Relaxed crystal structures

Ca3ZrO5 (P63/mmc), relaxed in r2SCAN:
{"group": "P6_3/mmc", "cell": {"a": 3.447, "c": 22.452}, "sites": [["Ca", "2a", 0, 0, 0], ["Ca", "4f", "1/3", "2/3", 0.6222], ["Zr", "2c", "1/3", "2/3", 0.25], ["O", "2d", "1/3", "2/3", 0.75], ["O", "4e", 0, 0, 0.1803], ["O", "4f", "1/3", "2/3", 0.061]]}

Ca3ZrO5 (C2/m), relaxed in r2SCAN:
{"group": "C2/m", "cell": {"a": 5.915, "b": 16.322, "c": 5.825, "beta": 109.82}, "sites": [["Zr", "4g", 0, 0.1016, 0], ["Ca", "4g", 0, 0.3054, 0], ["Ca", "2b", 0, 0.5, 0], ["Ca", "2c", 0, 0, 0.5], ["Ca", "4h", 0, 0.2053, 0.5], ["O", "4i", 0.1987, 0, 0.1958], ["O", "8j", 0.2155, 0.1981, 0.2246], ["O", "8j", 0.2145, 0.1009, 0.7796]]}

Ca3ZrO5 (Pnma), relaxed in r2SCAN:
{"group": "Pnma", "cell": {"a": 5.833, "b": 3.335, "c": 26.094}, "sites": [["Zr", "4c", 0.6836, 0.25, 0.155], ["Ca", "4c", 0.1781, 0.75, 0.2284], ["Ca", "4c", 0.0908, 0.25, 0.0589], ["Ca", "4c", 0.5882, 0.75, 0.0478], ["O", "4c", 0.8676, 0.75, 0.1128], ["O", "4c", 0.4498, 0.25, 0.0967], ["O", "4c", 0.5266, 0.75, 0.1881], ["O", "4c", 0.9032, 0.25, 0.2187], ["O", "4c", 0.7661, 0.25, 0.9963]]}

Ca3ZrO5 (Cmcm), relaxed in r2SCAN:
{"group": "Cmcm", "cell": {"a": 3.234, "b": 10.97, "c": 13.809}, "sites": [["Zr", "4a", 0, 0, 0], ["Ca", "8f", 0, 0.2662, 0.1173], ["Ca", "4c", 0, 0.5215, 0.25], ["O", "4c", 0, 0.1626, 0.25], ["O", "8f", 0, 0.3788, 0.5403], ["O", "8f", 0, 0.0847, 0.6341]]}

Ca3ZrO5 (P-1), relaxed in r2SCAN:
{"group": "P-1", "cell": {"a": 8.172, "b": 5.757, "c": 6.517, "alpha": 63.45, "beta": 72.5, "gamma": 89.1}, "sites": [["Zr", "1a", 0, 0, 0], ["Zr", "1d", 0.5, 0, 0], ["Ca", "2i", 0.2786, 0.4774, 0.0612], ["Ca", "2i", 0.1156, 0.7591, 0.4674], ["Ca", "2i", 0.3819, 0.2177, 0.5601], ["O", "2i", 0.8859, -0.0142, 0.345], ["O", "2i", 0.0377, 0.6139, 0.2063], ["O", "2i", 0.5052, 0.1865, 0.2108], ["O", "2i", 0.386, 0.6506, 0.3178], ["O", "2i", 0.2528, 0.1195, 0.9901]]}

Ca3ZrO5 (Cmc21), relaxed in r2SCAN:
{"group": "Cmc2_1", "cell": {"a": 3.316, "b": 101.83, "c": 5.765}, "sites": [["Zr", "4a", 0, 0.024, 0.5], ["Zr", "4a", 0, 0.072, 0.0001], ["Zr", "4a", 0, 0.1199, 0.5062], ["Zr", "4a", 0, 0.1683, -0.0579], ["Ca", "4a", 0, 0.5414, 0.9319], ["Ca", "4a", 0, 0.5066, 0.0681], ["Ca", "4a", 0, 0.5894, 0.5681], ["Ca", "4a", 0, 0.5546, 0.4319], ["Ca", "4a", 0, 0.6382, 0.9378], ["Ca", "4a", 0, 0.6027, 0.068], ["Ca", "4a", 0, 0.65, 0.4348], ["Ca", "4a", 0, 0.193, 0.352], ["Ca", "4a", 0, 0.6959, 0.8445], ["Ca", "4a", 0, 0.2221, 0.6757], ["Ca", "4a", 0, 0.722, 0.1821], ["Ca", "4a", 0, 0.2499, 0.0121], ["O", "4a", 0, 0.5283, 0.2729], ["O", "4a", 0, 0.5197, 0.7271], ["O", "4a", 0, 0.0428, 0.6389], ["O", "4a", 0, 0.0052, 0.361], ["O", "4a", 0, 0.5763, 0.2272], ["O", "4a", 0, 0.5677, 0.7729], ["O", "4a", 0, 0.0907, 0.8606], ["O", "4a", 0, 0.0532, 0.1389], ["O", "4a", 0, 0.6249, 0.2784], ["O", "4a", 0, 0.6154, 0.7277], ["O", "4a", 0, 0.1383, 0.6478], ["O", "4a", 0, 0.1013, 0.3589], ["O", "4a", 0, 0.6602, 0.7853], ["O", "4a", 0, 0.1514, 0.1551], ["O", "4a", 0, 0.6792, 0.1341], ["O", "4a", 0, 0.1832, 0.7055], ["O", "4a", 0, 0.2087, 0.0196], ["O", "4a", 0, 0.7078, 0.5037], ["O", "4a", 0, 0.2359, 0.3481], ["O", "4a", 0, 0.7356, 0.8428]]}

Ca4ZrO6 (R-3c), no spin, relaxed in r2SCAN:
{"group": "R-3c", "cell": {"a": 9.551, "c": 11.479}, "sites": [["Ca", "6a", 0, 0, 0.25], ["Ca", "18e", 0.3485, 0, 0.25], ["Zr", "6b", 0, 0, 0], ["O", "36f", 0.1906, 0.0322, 0.1078]]}

Ca3ZrO5 (Pnnm), relaxed in r2SCAN:
{"group": "Pnnm", "cell": {"a": 10.964, "b": 13.898, "c": 3.23}, "sites": [["Zr", "4g", 0.2674, 0.1132, 0], ["Ca", "2a", 0, 0, 0], ["Ca", "2c", 0, 0.5, 0], ["Ca", "4g", 0.2636, 0.3852, 0], ["Ca", "4g", 0.5177, 0.2722, 0], ["O", "4g", 0.1704, 0.237, 0], ["O", "4g", 0.65, 0.4405, 0], ["O", "4g", 0.8863, 0.3546, 0], ["O", "4g", 0.6484, 0.0284, 0], ["O", "4g", 0.9091, 0.1422, 0]]}

Ca3ZrO5 (P3), relaxed in r2SCAN:
{"group": "P3", "cell": {"a": 5.755, "c": 12.938}, "sites": [["Zr", "1a", 0, 0, 0.996], ["Zr", "1b", "1/3", "2/3", 0.1975], ["Zr", "1c", "2/3", "1/3", 0.3644], ["Ca", "1b", "1/3", "2/3", 0.9682], ["Ca", "1c", "2/3", "1/3", 0.1187], ["Ca", "1a", 0, 0, 0.324], ["Ca", "3d", 0.6602, -0.0164, 0.5604], ["Ca", "3d", 0.3402, 0.0126, 0.7771], ["O", "3d", 1.0113, 0.7117, 0.884], ["O", "3d", 0.0708, 0.3381, 0.083], ["O", "3d", 0.6177, 0.0166, 0.2635], ["O", "3d", 0.6946, 0.6471, 0.455], ["O", "1a", 0, 0, 0.6665], ["O", "1b", "1/3", "2/3", 0.6712], ["O", "1c", "2/3", "1/3", 0.6686]]}

Ca3ZrO5 (Pm), relaxed in r2SCAN:
{"group": "Pm", "cell": {"a": 5.766, "b": 3.316, "c": 50.938, "beta": 91.17}, "sites": [["Zr", "1a", 0.508, 0, 0.048], ["Zr", "1a", 0.9906, 0, 0.952], ["Zr", "1a", 0.0254, 0, 0.144], ["Zr", "1a", 0.4732, 0, 0.8561], ["Zr", "1a", 0.549, 0, 0.2397], ["Zr", "1a", 0.962, 0, 0.7604], ["Zr", "1a", 0.0023, 0, 0.3366], ["Zr", "1a", 0.3824, 0, 0.6635], ["Ca", "1b", 0.9461, 0.5, 0.0827], ["Ca", "1b", 0.4162, 0.5, 0.9173], ["Ca", "1b", 0.0699, 0.5, 0.0133], ["Ca", "1b", 0.5651, 0.5, 0.9868], ["Ca", "1b", 0.5998, 0.5, 0.1787], ["Ca", "1b", 0.035, 0.5, 0.8214], ["Ca", "1b", 0.4509, 0.5, 0.1092], ["Ca", "1b", 0.9113, 0.5, 0.8908], ["Ca", "1b", 0.9873, 0.5, 0.2763], ["Ca", "1b", 0.387, 0.5, 0.7237], ["Ca", "1b", 0.1046, 0.5, 0.2053], ["Ca", "1b", 0.5301, 0.5, 0.7947], ["Ca", "1b", 0.4885, 0.5, 0.3], ["Ca", "1b", 0.8801, 0.5, 0.7001], ["Ca", "1a", 0.421, 0, 0.386], ["Ca", "1a", 0.7847, 0, 0.6133], ["Ca", "1b", 0.9144, 0.5, 0.3918], ["Ca", "1b", 0.2778, 0.5, 0.6071], ["Ca", "1a", 0.7556, 0, 0.4442], ["Ca", "1b", 0.2614, 0.5, 0.4438], ["Ca", "1a", 0.1021, 0, 0.499], ["Ca", "1b", 0.6016, 0.5, 0.499], ["Ca", "1a", 0.4474, 0, 0.554], ["Ca", "1b", 0.9421, 0.5, 0.554], ["O", "1b", 0.2824, 0.5, 0.0566], ["O", "1b", 0.762, 0.5, 0.9435], ["O", "1b", 0.7336, 0.5, 0.0394], ["O", "1b", 0.2193, 0.5, 0.9606], ["O", "1b", 0.2542, 0.5, 0.1525], ["O", "1b", 0.6988, 0.5, 0.8475], ["O", "1b", 0.7968, 0.5, 0.1354], ["O", "1b", 0.2476, 0.5, 0.8646], ["O", "1b", 0.323, 0.5, 0.2498], ["O", "1b", 0.7324, 0.5, 0.7503], ["O", "1b", 0.7688, 0.5, 0.2307], ["O", "1b", 0.1852, 0.5, 0.7694], ["O", "1b", 0.8427, 0.5, 0.3204], ["O", "1b", 0.2263, 0.5, 0.6796], ["O", "1b", 0.1981, 0.5, 0.3583], ["O", "1b", 0.5697, 0.5, 0.6421], ["O", "1a", 0.6537, 0, 0.0855], ["O", "1a", 0.1227, 0, 0.9145], ["O", "1a", 0.3622, 0, 0.0105], ["O", "1a", 0.8584, 0, 0.9895], ["O", "1a", 0.8928, 0, 0.1814], ["O", "1a", 0.3269, 0, 0.8186], ["O", "1a", 0.1575, 0, 0.1065], ["O", "1a", 0.6189, 0, 0.8936], ["O", "1a", 0.6973, 0, 0.2766], ["O", "1a", 0.0969, 0, 0.7234], ["O", "1a", 0.395, 0, 0.2025], ["O", "1a", 0.8215, 0, 0.7975], ["O", "1a", 0.2093, 0, 0.3027], ["O", "1a", 0.5994, 0, 0.6974], ["O", "1a", 0.7707, 0, 0.3663], ["O", "1a", 0.1413, 0, 0.6335], ["O", "1a", 0.0938, 0, 0.4173], ["O", "1b", 0.5784, 0.5, 0.4156], ["O", "1a", 0.4317, 0, 0.4717], ["O", "1b", 0.9284, 0.5, 0.4713], ["O", "1a", 0.7712, 0, 0.5263], ["O", "1b", 0.2762, 0.5, 0.5266], ["O", "1a", 0.1141, 0, 0.5794], ["O", "1b", 0.6234, 0.5, 0.5836]]}

Ca3ZrO5 (Pnma), relaxed in r2SCAN:
{"group": "Pnma", "cell": {"a": 5.784, "b": 15.898, "c": 5.709}, "sites": [["Zr", "4a", 0, 0, 0], ["Ca", "8d", 0.4441, 0.1163, 0.0153], ["Ca", "4c", 0.9262, 0.25, 0.9656], ["O", "8d", 0.3029, 0.9729, 0.1957], ["O", "8d", 0.0457, 0.1248, 0.0998], ["O", "4c", 0.5354, 0.25, 0.9122]]}

Ca6ZrO8 (Fm-3m), no spin, relaxed in r2SCAN:
{"group": "Fm-3m", "cell": {"a": 9.542}, "sites": [["Zr", "4a", 0, 0, 0], ["Ca", "24d", 0, 0.25, 0.25], ["O", "8c", 0.25, 0.25, 0.25], ["O", "24e", 0.2214, 0, 0]]}

Ca2ZrO4 (Cmmm), no spin, relaxed in r2SCAN:
{"group": "Cmmm", "cell": {"a": 6.818, "b": 9.498, "c": 3.298}, "sites": [["Zr", "2a", 0, 0, 0], ["Ca", "4f", 0.25, 0.25, 0.5], ["O", "4h", 0.1975, 0, 0.5], ["O", "4i", 0, 0.2198, 0]]}

Ca3ZrO5 (Pmc21), relaxed in r2SCAN:
{"group": "Pmc2_1", "cell": {"a": 3.323, "b": 30.102, "c": 9.735}, "sites": [["Zr", "2a", 0, 0.048, 0.4899], ["Zr", "2a", 0, 0.1432, -0.0067], ["Zr", "2a", 0, 0.2326, 0.5], ["Zr", "2a", 0, 0.3325, -0.0063], ["Ca", "2b", 0.5, 0.0344, 0.8109], ["Ca", "2b", 0.5, 0.0603, 0.172], ["Ca", "2b", 0.5, 0.1567, 0.3022], ["Ca", "2b", 0.5, 0.1289, 0.6764], ["Ca", "2b", 0.5, 0.2256, 0.8265], ["Ca", "2b", 0.5, 0.2614, 0.2106], ["Ca", "2b", 0.5, 0.3172, 0.6423], ["Ca", "2b", 0.5, 0.3745, 0.2949], ["Ca", "2b", 0.5, 0.4016, 0.7766], ["Ca", "2a", 0, 0.4452, 0.0368], ["Ca", "2a", 0, 0.4408, 0.5261], ["Ca", "2b", 0.5, 0.4928, 0.284], ["O", "2b", 0.5, 0.0906, 0.444], ["O", "2b", 0.5, 0.0042, 0.5352], ["O", "2a", 0, 0.0742, 0.687], ["O", "2a", 0, 0.0209, 0.2945], ["O", "2b", 0.5, 0.1856, 0.0414], ["O", "2b", 0.5, 0.0997, 0.9457], ["O", "2a", 0, 0.1164, 0.188], ["O", "2a", 0, 0.1709, 0.7981], ["O", "2b", 0.5, 0.2756, 0.4493], ["O", "2b", 0.5, 0.1896, 0.5324], ["O", "2a", 0, 0.2626, 0.6906], ["O", "2a", 0, 0.2148, 0.2953], ["O", "2b", 0.5, 0.3836, 0.0187], ["O", "2b", 0.5, 0.2901, 0.9775], ["O", "2a", 0, 0.3247, 0.2033], ["O", "2a", 0, 0.3503, 0.7908], ["O", "2b", 0.5, 0.3891, 0.5366], ["O", "2a", 0, 0.4354, 0.2799], ["O", "2a", 0, 0.4534, 0.7874], ["O", "2b", 0.5, 0.499, 0.0344]]}

Ca3ZrO5 (C2/m), relaxed in r2SCAN:
{"group": "C2/m", "cell": {"a": 9.562, "b": 9.517, "c": 11.999, "beta": 100.41}, "sites": [["Zr", "4i", 0.907, 0, 0.1035], ["Zr", "4i", 0.699, 0, 0.2976], ["Ca", "8j", 0.1515, 0.251, 0.0986], ["Ca", "8j", 0.9467, 0.2618, 0.2955], ["Ca", "2c", 0, 0, 0.5], ["Ca", "2d", 0, 0.5, 0.5], ["Ca", "4f", 0.25, 0.25, 0.5], ["O", "4i", 0.1203, 0, 0.0772], ["O", "4i", 0.6912, 0, 0.1193], ["O", "8j", 0.9027, 0.2194, 0.1001], ["O", "4i", 0.9294, 0, 0.2885], ["O", "4i", 0.4898, 0, 0.309], ["O", "8j", 0.7002, 0.2211, 0.2973], ["O", "4i", 0.7508, 0, 0.4754], ["O", "4h", 0, 0.25, 0.5]]}

Ca3ZrO5 (C2/m), relaxed in r2SCAN+rVV10:
{"group": "C2/m", "cell": {"a": 9.527, "b": 9.49, "c": 11.964, "beta": 100.51}, "sites": [["Zr", "4i", 0.9071, 0, 0.1037], ["Zr", "4i", 0.6984, 0, 0.2974], ["Ca", "8j", 0.1514, 0.2509, 0.0985], ["Ca", "8j", 0.9464, 0.2618, 0.2956], ["Ca", "2c", 0, 0, 0.5], ["Ca", "2d", 0, 0.5, 0.5], ["Ca", "4f", 0.25, 0.25, 0.5], ["O", "4i", 0.1209, 0, 0.0776], ["O", "4i", 0.6904, 0, 0.1189], ["O", "8j", 0.9026, 0.2198, 0.1001], ["O", "4i", 0.9296, 0, 0.2889], ["O", "4i", 0.4885, 0, 0.3085], ["O", "8j", 0.6998, 0.2215, 0.2974], ["O", "4i", 0.7504, 0, 0.4758], ["O", "4h", 0, 0.2499, 0.5]]}

Ca3ZrO5 (C2/m), relaxed in r2SCAN:
{"group": "C2/m", "cell": {"a": 14.946, "b": 9.539, "c": 7.52, "beta": 90.81}, "sites": [["Zr", "4i", 0.2004, 0, 0.1952], ["Zr", "4i", 0.3985, 0, 0.4083], ["Ca", "2a", 0, 0, 0], ["Ca", "2b", 0, 0.5, 0], ["Ca", "8j", 0.0504, 0.2381, 0.3044], ["Ca", "8j", 0.152, 0.2393, 0.8935], ["Ca", "4f", 0.25, 0.25, 0.5], ["O", "8j", 0.202, 0.2194, 0.2003], ["O", "8j", 0.4003, 0.2199, 0.4049], ["O", "4g", 0, 0.2522, 0], ["O", "4i", 0.0715, 0, 0.275], ["O", "4i", 0.1526, 0, 0.9408], ["O", "4i", 0.2644, 0, 0.4592], ["O", "4i", 0.3546, 0, 0.1395], ["O", "4i", 0.4626, 0, 0.6733]]}

Ca3ZrO5 (P21/c), relaxed in r2SCAN:
{"group": "P2_1/c", "cell": {"a": 5.692, "b": 13.723, "c": 6.501, "beta": 107.36}, "sites": [["Ca", "4e", 0.0075, 0.0026, 0.2514], ["Ca", "4e", 0.0263, 0.2464, 0.5056], ["Ca", "4e", 0.4736, 0.6166, 0.1178], ["Zr", "4e", 0.4729, 0.6119, 0.6184], ["O", "4e", 0.2056, 0.6472, 0.3235], ["O", "4e", 0.2155, 0.6424, 0.7755], ["O", "4e", 0.2846, 0.052, 0.5874], ["O", "4e", 0.3041, 0.0414, 0.0623], ["O", "4e", 0.3272, 0.2362, 0.8373]]}

Ca3ZrO5 (Pmc21), no spin, relaxed in r2SCAN:
{"group": "Pmc2_1", "cell": {"a": 3.281, "b": 25.937, "c": 5.748}, "sites": [["Zr", "2b", 0.5, 0.2846, 0.5672], ["Zr", "2b", 0.5, 0.0948, 0.0676], ["Ca", "2a", 0, 0.216, -0.0001], ["Ca", "2a", 0, 0.3521, 0.1364], ["Ca", "2a", 0, 0.4029, 0.6633], ["Ca", "2b", 0.5, 0.4754, 0.1691], ["Ca", "2a", 0, 0.1633, 0.5003], ["Ca", "2a", 0, 0.0264, 0.6347], ["O", "2a", 0, 0.2677, 0.339], ["O", "2a", 0, 0.3012, 0.7969], ["O", "2b", 0.5, 0.2107, 0.706], ["O", "2b", 0.5, 0.3589, 0.4335], ["O", "2b", 0.5, 0.403, 0.9491], ["O", "2a", 0, 0.4768, 0.4565], ["O", "2a", 0, 0.1116, 0.8388], ["O", "2a", 0, 0.0781, 0.2964], ["O", "2b", 0.5, 0.1687, 0.206], ["O", "2b", 0.5, 0.0209, 0.9291]]}
